Relaxed crystal structures

V2WRh9 (R-3m), relaxed in r2SCAN:
{"group": "R-3m", "cell": {"a": 5.397, "c": 19.492}, "sites": [["V", "6c", 0, 0, 0.2181], ["W", "3a", 0, 0, 0], ["Rh", "9e", 0.5, 0, 0], ["Rh", "18h", 0.1665, 0.8335, 0.5552]]}

V2AlB6 (R-3m), relaxed in r2SCAN:
{"group": "R-3m", "cell": {"a": 5.125, "c": 9.564}, "sites": [["Al", "3a", 0, 0, 0], ["V", "6c", 0, 0, 0.3292], ["B", "18g", 0.3322, 0, 0.5]]}

V2AlB6 (R-3m), no spin, relaxed in r2SCAN:
{"group": "R-3m", "cell": {"a": 5.129, "c": 9.393}, "sites": [["Al", "3a", 0, 0, 0], ["V", "6c", 0, 0, 0.3322], ["B", "18g", 0.3335, 0, 0.5]]}

Mg2VB6 (R-3m), relaxed in r2SCAN:
{"group": "R-3m", "cell": {"a": 5.26, "c": 10.145}, "sites": [["V", "3a", 0, 0, 0], ["Mg", "6c", 0, 0, 0.334], ["B", "18g", 0.3364, 0, 0.5]]}

TiVB4 (R-3m), relaxed in r2SCAN:
{"group": "R-3m", "cell": {"a": 2.981, "c": 39.37}, "sites": [["Ti", "6c", 0, 0, 0.0412], ["V", "6c", 0, 0, 0.12], ["B", "6c", 0, 0, 0.1739], ["B", "6c", 0, 0, 0.2512], ["B", "6c", 0, 0, 0.3334], ["B", "6c", 0, 0, 0.4162]]}

ScV2B6 (R-3m), relaxed in r2SCAN:
{"group": "R-3m", "cell": {"a": 5.227, "c": 9.591}, "sites": [["Sc", "3a", 0, 0, 0], ["V", "6c", 0, 0, 0.3309], ["B", "18g", 0.3303, 0, 0.5]]}

V2Fe4AlSi (R-3m), relaxed in r2SCAN:
{"group": "R-3m", "cell": {"a": 3.983, "c": 19.525}, "sites": [["Al", "3a", 0, 0, 0], ["Si", "3b", 0, 0, 0.5], ["V", "6c", 0, 0, 0.2496], ["Fe", "6c", 0, 0, 0.1263], ["Fe", "6c", 0, 0, 0.3766]]}

V2Fe4AlSi (R-3m), no spin, relaxed in r2SCAN:
{"group": "R-3m", "cell": {"a": 3.964, "c": 19.447}, "sites": [["Al", "3a", 0, 0, 0], ["Si", "3b", 0, 0, 0.5], ["V", "6c", 0, 0, 0.2496], ["Fe", "6c", 0, 0, 0.127], ["Fe", "6c", 0, 0, 0.3773]]}
